Relaxed structures from a DFT study of randomly placed interstitial N atoms in W (Im-3m); 3.0 per 100 lattice sites

They can include metastable forms, forms that only their symmetry keeps from distorting, and reference structures, such as a clean host or a free molecule. Many lattices were held, and may come from another functional. Learned potentials proposed many of the starting structures, and made any amorphous part.

A periodic cell (6 N and 200 W atoms), relaxed in PBEsol with the lattice free:
206
Lattice="-3.1561 -6.3524 -12.5484 3.1565 -12.7153 6.2795 -14.2242 -1.5924 4.7135" pbc="T T T"
W -4.75 -7.945 -10.976
W -6.309 -9.507 -9.415
W -3.17 -9.515 -9.41
W -3.166 -6.365 -9.403
W -6.324 -6.35 -9.411
W -1.598 -11.07 -7.863
W -7.866 -11.04 -7.853
W -1.586 -14.299 -7.81
W -4.739 -11.08 -7.83
W -14.219 -7.97 -7.834
W -11.059 -7.934 -7.842
W -7.895 -7.922 -7.849
W -4.74 -7.914 -7.835
W -4.746 -4.738 -7.826
W -6.279 -15.863 -6.251
W -3.17 -15.909 -6.266
N -9.42 -14.275 -6.277
W -12.616 -12.66 -6.251
W -6.3 -12.657 -6.257
W -3.167 -12.673 -6.261
W -9.465 -12.337 -6.25
W -15.804 -9.542 -6.258
W -12.642 -9.508 -6.253
W -6.306 -9.489 -6.262
W -3.163 -9.497 -6.264
W -9.477 -9.429 -6.256
W -12.643 -6.365 -6.278
W -6.34 -6.35 -6.281
W -3.129 -6.352 -6.273
W -9.504 -6.348 -6.283
W -7.863 -17.519 -4.672
W -4.744 -17.491 -4.713
W -1.609 -17.525 -4.677
W -14.21 -14.301 -4.738
W -10.997 -14.268 -4.696
W -7.905 -14.27 -4.721
W -4.733 -14.278 -4.705
W -1.564 -14.308 -4.728
W -14.223 -11.109 -4.693
W -7.867 -11.053 -4.665
W -4.735 -11.092 -4.69
W -1.607 -11.079 -4.683
W -11.069 -11.048 -4.662
W -14.213 -7.962 -4.691
W -11.065 -7.932 -4.687
W -7.893 -7.933 -4.687
W -4.726 -7.919 -4.7
W -1.564 -7.935 -4.686
W -7.946 -4.815 -4.701
W -1.534 -4.785 -4.684
W -4.722 -4.746 -4.747
W -6.318 -19.086 -3.15
W -12.624 -12.675 -3.153
W -15.761 -6.385 -3.152
W -6.317 -3.243 -3.174
W -9.474 -19.105 -3.134
W -12.652 -15.892 -3.104
W -9.486 -15.911 -3.118
W -6.341 -15.879 -3.144
W -3.188 -15.881 -3.147
W 0.017 -15.92 -3.147
W -9.469 -12.661 -3.121
W -6.32 -12.691 -3.132
W -3.161 -12.717 -3.132
W -0.023 -12.717 -3.137
W -15.798 -9.529 -3.123
W -12.635 -9.519 -3.098
W -9.479 -9.503 -3.094
W -6.307 -9.514 -3.113
W -3.166 -9.524 -3.123
W -0.009 -9.545 -3.12
W -12.637 -6.367 -3.133
W -9.486 -6.374 -3.128
W -6.304 -6.369 -3.143
W -3.155 -6.356 -3.141
W -3.137 -3.188 -3.149
W -14.24 -17.832 -1.574
W -11.069 -17.525 -1.56
W -7.921 -17.492 -1.575
W -4.794 -17.506 -1.597
N -14.225 -15.895 -1.59
W -11.055 -14.296 -1.581
W -7.915 -14.301 -1.59
W -4.792 -14.277 -1.591
W -1.586 -14.339 -1.559
W -14.243 -13.958 -1.586
W -1.601 -11.15 -1.561
W -4.754 -11.115 -1.557
W -1.587 -7.951 -1.567
W -4.74 -7.946 -1.557
W -7.884 -4.868 -1.574
W -14.14 -4.763 -1.573
W -11.051 -4.783 -1.565
W -4.728 -4.788 -1.586
W -1.586 -4.761 -1.567
W -1.592 -1.595 -1.571
W -11.052 -11.12 -1.537
W -7.905 -11.109 -1.543
W -14.215 -11.026 -1.539
W -7.901 -7.967 -1.538
W -14.195 -7.938 -1.544
W -11.058 -7.926 -1.538
W -12.628 -19.126 0.019
W -12.683 -15.907 -0.045
W -9.517 -15.911 -0.019
W -6.427 -15.899 -0.014
W -3.517 -15.903 -0.014
N -1.587 -15.902 -0.017
W 0.343 -15.898 -0.006
W -9.461 -12.759 -0.009
W -12.644 -12.715 0.012
W -6.337 -12.713 0.012
W -3.198 -12.719 0.006
W -0.002 -12.733 0
W -0.05 -9.565 -0.013
W -6.336 -9.533 0.017
W -3.174 -9.541 -0.002
W -6.31 -6.365 0.007
W -3.163 -6.356 -0.004
W -12.648 -6.319 0.008
W -9.459 -6.335 0.008
W -0.041 -6.345 -0.01
W -9.494 -3.241 0.023
W -6.29 -3.231 0.011
W -3.161 -3.187 -0.01
W -0.018 -3.188 0.013
W -0.015 -0.092 0
W -12.609 -9.531 0.065
W -9.504 -9.537 0.062
W -1.595 -14.333 1.535
W -11.058 -17.505 1.56
W -7.931 -17.502 1.565
W -11.071 -14.396 1.551
W -7.912 -14.327 1.567
W -4.791 -14.318 1.58
W 1.613 -14.285 1.585
W -11.043 -11.473 1.615
W -7.897 -11.158 1.578
W -1.612 -11.159 1.564
W -4.751 -11.109 1.563
W 1.545 -11.143 1.572
N -11.056 -9.538 1.628
W 1.23 -7.951 1.571
W -14.219 -7.931 1.595
W -7.9 -7.913 1.59
W -4.764 -7.925 1.578
W -1.669 -7.934 1.565
W -11.058 -7.607 1.62
W -14.217 -4.753 1.587
W -7.887 -4.763 1.579
W -4.725 -4.763 1.571
W -11.068 -4.693 1.597
W -1.599 -4.747 1.573
W -7.889 -1.624 1.57
W -4.741 -1.592 1.553
W -6.363 -15.956 3.12
W -12.613 -15.886 3.105
W -9.486 -15.91 3.132
W -3.175 -12.744 3.147
W -0.036 -12.739 3.127
W -12.632 -9.538 3.135
W -9.483 -9.529 3.138
W -6.337 -9.508 3.109
W -3.139 -9.478 3.109
W -6.309 -6.304 3.143
W -3.16 -6.331 3.144
W -9.484 -3.176 3.148
W -6.31 -3.157 3.138
W -12.659 -12.756 3.178
W -9.454 -12.769 3.173
W -6.291 -12.739 3.164
W -0.045 -9.556 3.158
W -12.655 -6.322 3.19
W -9.459 -6.319 3.192
W -0.037 -6.334 3.163
W -12.647 -3.188 3.156
W -4.734 -14.674 4.695
W -7.895 -14.352 4.713
W -11.051 -14.314 4.72
W -1.582 -14.348 4.684
N -4.741 -12.74 4.715
W -7.883 -11.162 4.678
W 1.544 -11.173 4.685
W -1.588 -11.125 4.705
W -4.687 -10.809 4.651
W -7.834 -7.903 4.73
W -1.588 -7.918 4.727
W -4.754 -7.841 4.741
W -11.069 -4.76 4.738
W -7.908 -4.699 4.708
W -11.065 -11.139 4.763
W -11.052 -7.947 4.78
W -6.276 -12.82 6.25
W -3.18 -12.74 6.24
W -9.479 -15.895 6.289
W -9.453 -12.746 6.28
W -0.033 -12.74 6.267
W -6.278 -9.859 6.34
N -11.062 -9.548 6.298
W -9.139 -9.543 6.292
W -12.671 -6.346 6.295
W -11.071 -14.311 7.849
W -7.894 -14.315 7.849
W -11.075 -11.136 7.809
W -7.892 -11.197 7.896
W -9.484 -12.777 9.402

A periodic cell (6 N and 200 W atoms), relaxed in PBEsol with the lattice free:
206
Lattice="0.0047 -6.382 -12.5807 -12.5488 -6.391 3.1545 -6.2744 12.7868 -6.2996" pbc="T T T"
W -7.857 4.909 -17.266
W -9.364 0.53 -15.768
W -15.637 0.027 -15.721
W -6.26 0.049 -15.742
W -12.535 0.077 -15.733
W -12.558 3.26 -15.717
W -6.247 3.291 -15.728
W -9.401 3.368 -15.719
W -6.266 6.442 -15.695
W -14.085 -1.562 -14.167
W -4.715 -1.574 -14.163
W -10.971 -1.513 -14.172
W -7.841 -1.522 -14.178
W -4.706 1.639 -14.189
W -17.196 -1.519 -14.119
W -17.213 1.599 -14.108
W -14.103 1.641 -14.143
W -10.994 1.706 -14.13
W -7.791 1.717 -14.135
W -10.989 4.849 -14.133
W -7.833 4.858 -14.122
W -12.569 -6.354 -12.568
W -6.287 -6.381 -12.575
W -3.166 -6.35 -12.564
W -15.682 -3.16 -12.605
W -12.539 -3.156 -12.635
W -9.4 -3.174 -12.626
W -6.285 -3.176 -12.601
W -3.16 -3.191 -12.575
W -15.661 0.043 -12.564
W -12.542 0.047 -12.593
W -6.262 0.028 -12.605
W -3.16 0.035 -12.609
W -9.396 0.083 -12.597
W -15.682 3.23 -12.575
W -12.553 3.237 -12.564
W -6.253 3.238 -12.579
W -9.403 3.258 -12.566
W -9.397 6.424 -12.546
W -6.267 6.427 -12.547
W -14.151 -4.72 -11.059
W -10.95 -4.732 -11.067
W -10.963 -1.553 -11.064
W -7.828 -1.576 -11.05
W -14.118 -7.971 -10.967
W -11.006 -7.98 -10.953
W -7.854 -7.979 -10.985
W -4.726 -7.933 -10.991
W -7.841 -4.781 -11.035
W -4.724 -4.768 -11.001
W -1.602 -4.784 -10.961
W -4.698 -1.582 -11.031
W -17.246 -1.55 -10.995
W -14.118 -1.546 -11.041
W -17.245 1.633 -10.982
W -14.113 1.633 -11.003
W -10.98 1.624 -11.012
W -7.831 1.602 -11.018
W -4.704 1.603 -11.036
W -14.109 4.807 -11.004
W -10.969 4.814 -10.985
W -7.835 4.787 -10.989
W -4.71 4.815 -11.004
W -7.828 8.029 -10.992
W -12.551 -3.088 -9.557
W -12.548 -6.03 -9.483
W -15.702 -3.155 -9.467
W -9.39 -3.172 -9.491
W -6.268 -3.187 -9.456
W -12.55 0.037 -9.462
W -9.402 0 -9.465
W -6.262 -0.018 -9.455
W -3.133 -0.001 -9.45
W -6.245 3.134 -9.453
W -3.143 3.19 -9.472
W -6.235 9.666 -9.465
W -12.534 -12.74 -9.409
W -12.553 -9.893 -9.405
W -9.403 -9.59 -9.413
N -12.562 -7.96 -9.415
W -9.398 -6.362 -9.448
W -6.281 -6.362 -9.43
W -3.153 -6.33 -9.394
W -3.14 -3.165 -9.432
W -15.691 0.037 -9.432
W -9.43 3.149 -9.443
W -15.673 3.21 -9.43
W -12.542 3.205 -9.425
W -12.519 6.381 -9.424
W -9.365 6.401 -9.382
W -6.291 6.377 -9.404
W -14.104 -7.97 -7.879
W -11.003 -7.973 -7.879
W -7.854 -7.967 -7.853
W -14.166 -4.767 -7.9
W -10.939 -4.767 -7.905
W -7.831 -4.796 -7.879
W -14.15 -1.555 -7.92
W -10.958 -1.579 -7.94
W -7.829 -1.629 -7.898
W -4.697 -1.61 -7.877
W -1.561 -1.582 -7.877
W -7.84 1.479 -7.861
W -14.115 1.607 -7.857
W -10.983 1.566 -7.858
W -4.685 1.559 -7.871
W -4.678 4.722 -7.876
W -17.224 4.798 -7.874
W -14.085 4.79 -7.856
N -7.844 6.391 -7.867
W -10.958 8.025 -7.864
W -4.704 -4.782 -7.849
W -1.565 -4.764 -7.829
W -17.251 1.608 -7.836
W -7.844 4.419 -7.841
W -10.964 4.765 -7.843
W -7.778 8.36 -7.841
W -12.573 -3.176 -6.653
W -12.548 -9.579 -6.267
W -12.553 -6.372 -6.315
W -9.413 -6.395 -6.288
W -6.269 -6.384 -6.275
W -9.399 -3.235 -6.334
W -6.26 -3.224 -6.309
W -3.132 -3.187 -6.287
W -9.421 -0.09 -6.303
W -6.267 -0.061 -6.298
W -15.694 -0.002 -6.27
W -12.57 -0.017 -6.317
W -3.137 -0.014 -6.301
W -6.263 3.034 -6.26
W -15.66 3.195 -6.288
W -12.534 3.176 -6.275
W -3.147 3.155 -6.264
W -6.318 6.034 -6.31
W -15.632 6.379 -6.295
W -12.51 6.395 -6.293
W -9.379 6.429 -6.333
N -6.204 7.997 -6.337
W -9.422 9.697 -6.283
W -6.237 9.962 -6.288
W -9.433 3.104 -6.247
W -11.068 -1.72 -4.784
W -7.817 -1.715 -4.767
W -4.72 8.003 -4.779
W -10.992 8.087 -4.765
W -7.766 8.136 -4.782
W -10.982 -7.971 -4.721
W -14.099 -4.787 -4.717
W -11.013 -4.799 -4.717
W -7.838 -4.825 -4.721
W -4.692 -4.8 -4.701
N -12.575 -3.267 -4.716
W -14.116 -1.653 -4.713
W -4.706 -1.621 -4.725
W -1.569 -1.585 -4.729
W -11 1.486 -4.704
W -7.858 1.486 -4.705
W -4.723 1.55 -4.701
W -17.245 1.623 -4.692
W -14.114 1.569 -4.712
W -1.611 1.558 -4.674
W -7.868 4.741 -4.692
W -17.193 4.845 -4.74
W -14.071 4.796 -4.718
W -4.721 4.752 -4.702
W -10.959 4.854 -4.717
W -14.094 7.998 -4.714
W -3.139 -3.162 -3.15
W -9.456 -0.558 -3.168
W -3.181 -0.006 -3.15
W -12.541 3.18 -3.156
W -3.162 6.405 -3.158
W -12.538 -9.565 -3.133
W -12.546 -6.406 -3.127
W -9.399 -6.424 -3.141
W -9.409 -3.358 -3.113
W -6.263 -3.24 -3.145
W -12.582 -0.066 -3.117
W -6.284 -0.077 -3.143
W -15.685 -0.042 -3.147
N -9.401 1.293 -3.147
W -15.654 3.228 -3.149
W -9.471 3.169 -3.099
W -6.301 3.161 -3.136
W -3.174 3.19 -3.118
N -9.431 5.054 -3.149
W -12.58 -3.24 -2.777
W -7.809 -4.833 -1.556
W -4.72 -1.585 -1.567
W -1.59 -1.467 -1.588
W -10.993 1.532 -1.575
W -7.86 1.524 -1.575
W -14.132 1.601 -1.59
W -4.747 1.593 -1.569
W -1.623 1.588 -1.577
W -10.955 -4.849 -1.523
W -7.816 -1.687 -1.522
W -14.164 -1.593 -1.499
W -11.017 -1.666 -1.449
W -12.543 -6.393 0.018
W -9.403 -3.232 0.047
W -6.274 -3.19 0.012
W -9.419 -0.056 0.02
W -12.575 -3.235 0.121
W -10.941 -4.831 1.582

A periodic cell (6 N and 200 W atoms), relaxed in PBEsol with the lattice free:
206
Lattice="0.0009 12.6385 6.3376 -0.0027 6.3237 -12.684 -15.7308 0.0005 -0.0031" pbc="T T T"
W -6.314 6.332 -12.648
W -3.178 6.3 -12.379
W -14.139 7.897 -11.166
W -11.024 7.905 -11.128
W -7.891 7.91 -11.106
W -4.725 7.941 -11.069
W -1.588 7.918 -11.117
N -3.196 9.449 -11.109
W -15.697 9.493 -9.84
W -12.59 9.497 -9.551
W -15.714 6.346 -9.546
W -12.588 6.342 -9.54
W -9.488 6.31 -9.55
W -6.307 6.361 -9.474
W -9.495 9.513 -9.54
W -3.121 12.289 -9.461
W -12.592 12.642 -9.501
W -9.437 12.646 -9.51
W -6.293 12.603 -9.504
W -0.001 12.615 -9.523
W -3.102 6.302 -9.424
W -6.33 9.45 -9.446
W -3.062 9.453 -9.173
W -4.697 14.235 -7.95
W -7.905 4.746 -7.933
W -4.716 4.743 -7.923
W -11.026 4.767 -7.94
W -1.541 4.773 -7.922
W -14.149 4.858 -7.937
W -11.122 7.924 -7.929
W -8.239 7.908 -7.92
N -6.313 7.906 -7.922
W -1.415 7.916 -7.85
W -14.161 7.956 -7.917
N -15.656 9.481 -7.895
W -14.165 11.05 -7.903
W -11.048 11.075 -7.92
W -7.908 11.067 -7.913
W -14.174 14.215 -7.926
W -11.012 14.221 -7.928
W -7.855 14.221 -7.933
W -1.601 14.232 -7.941
W -4.387 7.855 -7.805
W -4.741 11.042 -7.846
W -1.473 11.054 -7.813
W -6.321 3.189 -6.37
W -6.315 6.342 -6.358
W -12.588 15.806 -6.363
W -9.437 15.804 -6.359
W -6.297 15.804 -6.358
W -0.005 15.814 -6.368
W -15.725 3.227 -6.344
W -12.554 3.21 -6.328
W -9.443 3.165 -6.348
W -15.701 6.322 -6.289
W -12.581 6.332 -6.332
W -9.488 6.303 -6.316
W -3.088 6.288 -6.271
W -12.584 9.498 -6.298
W -9.496 9.514 -6.312
W -6.316 9.461 -6.329
W -3.142 12.641 -6.323
W -15.713 12.678 -6.289
W -12.59 12.656 -6.327
W -9.446 12.656 -6.34
W -6.304 12.65 -6.341
W -3.155 15.822 -6.322
W -3.108 9.496 -6.179
W -15.707 9.487 -5.95
W -7.875 4.748 -4.769
W -4.749 4.753 -4.777
W -7.875 11.063 -4.756
W -11.011 14.232 -4.763
W -7.873 14.227 -4.767
W -4.729 14.233 -4.768
W -1.574 14.239 -4.759
W -14.15 14.265 -4.762
W -14.147 17.404 -4.795
W -11.006 17.385 -4.8
W -7.871 17.388 -4.763
W -10.999 4.731 -4.739
W -1.565 4.735 -4.749
W -14.135 4.751 -4.747
W -14.121 7.865 -4.697
W -11.012 7.894 -4.74
W -7.898 7.901 -4.748
W -4.721 7.898 -4.717
W -1.58 7.868 -4.671
W -14.122 11.079 -4.689
W -11.012 11.087 -4.733
W -4.74 11.067 -4.733
W -1.577 11.108 -4.668
W -4.758 17.377 -4.713
W -1.561 17.375 -4.744
W -3.157 3.17 -3.299
W -15.718 3.152 -3.214
W -12.573 3.15 -3.181
W -9.437 3.154 -3.174
W -6.314 3.159 -3.196
W -12.559 6.296 -3.154
W -9.435 6.312 -3.162
W -6.316 6.325 -3.181
W -3.166 6.309 -3.164
W -12.548 9.44 -3.152
W -9.438 9.479 -3.163
W -6.309 9.479 -3.171
W -9.453 12.651 -3.172
W -6.307 12.653 -3.189
W -3.15 12.666 -3.187
W -9.443 15.809 -3.193
W -6.316 15.816 -3.178
W -3.152 15.809 -3.182
W -12.558 15.859 -3.215
W 0 15.859 -3.207
W -15.715 6.298 -3.143
W -0.02 9.426 -3.07
W -3.162 9.478 -3.114
W -15.695 12.666 -3.135
W -12.593 12.663 -3.139
W -4.74 1.528 -1.652
W -1.575 1.528 -1.676
W -14.151 1.558 -1.629
W -11.002 1.569 -1.608
W -7.864 1.569 -1.599
W -14.14 4.708 -1.6
W -10.998 4.726 -1.586
W -7.873 4.732 -1.592
W -4.759 4.743 -1.642
W -1.561 4.735 -1.649
W -14.143 7.8 -1.563
W -10.991 7.871 -1.571
W -7.867 7.894 -1.586
W -4.739 7.891 -1.575
W -1.593 7.867 -1.552
W -14.141 10.719 -1.554
W -11 11.037 -1.579
W -1.575 11.045 -1.583
W -7.879 11.062 -1.597
W -4.737 11.065 -1.605
N -14.125 12.652 -1.6
W -7.883 14.233 -1.605
W -4.736 14.239 -1.622
W -11.007 14.253 -1.595
W -1.566 14.268 -1.617
W -14.144 14.586 -1.603
W -3.157 3.152 -0.364
W -15.726 3.137 -0.133
W -15.68 12.651 -0.063
W -6.324 12.651 -0.053
W -3.144 12.661 -0.126
W -3.149 15.818 -0.054
W -6.31 3.145 -0.036
W -12.576 3.151 -0.038
W -9.434 3.156 -0.012
W -12.566 6.304 0.004
W -9.426 6.311 0.007
W -6.295 6.307 0.007
W -3.169 6.294 -0.033
W -0.007 6.294 0.007
W -12.553 9.419 0.038
W -0.016 9.408 0.048
W -9.428 9.465 0.004
W -6.305 9.46 -0.011
W -3.161 9.475 -0.005
W -12.594 12.637 -0.029
W -9.454 12.638 -0.015
W -1.606 4.696 1.499
W -14.133 4.751 1.534
W -4.775 11.078 1.501
W -1.526 11.074 1.502
W -4.768 14.261 1.494
W -1.532 14.252 1.486
W -11.005 4.746 1.572
W -7.852 4.724 1.59
W -4.725 4.665 1.573
W -14.163 7.87 1.601
W -10.994 7.885 1.601
W -7.85 7.884 1.589
W -4.704 7.869 1.607
W -1.618 7.862 1.615
W -14.141 11.03 1.575
W -11.007 11.053 1.576
W -7.879 11.054 1.566
W -14.133 14.242 1.556
W -11.009 14.21 1.566
W -7.887 14.225 1.559
W -3.151 12.718 2.771
W -3.156 9.817 3.131
W -15.702 12.639 3.097
W -12.578 12.628 3.137
W -6.324 12.645 3.117
N -3.161 7.891 3.181
W -12.584 9.466 3.173
W -9.427 9.47 3.168
W -6.298 9.492 3.165
W 0 9.481 3.176
W -9.437 12.632 3.154
W -14.159 11.054 4.725
W -11.007 11.053 4.733
W -7.86 11.06 4.745
N -3.159 12.648 4.708
W -4.726 11.111 4.765
W -1.581 11.106 4.754
W -15.725 12.641 6.319
W -12.578 12.628 6.297
W -9.435 12.637 6.319
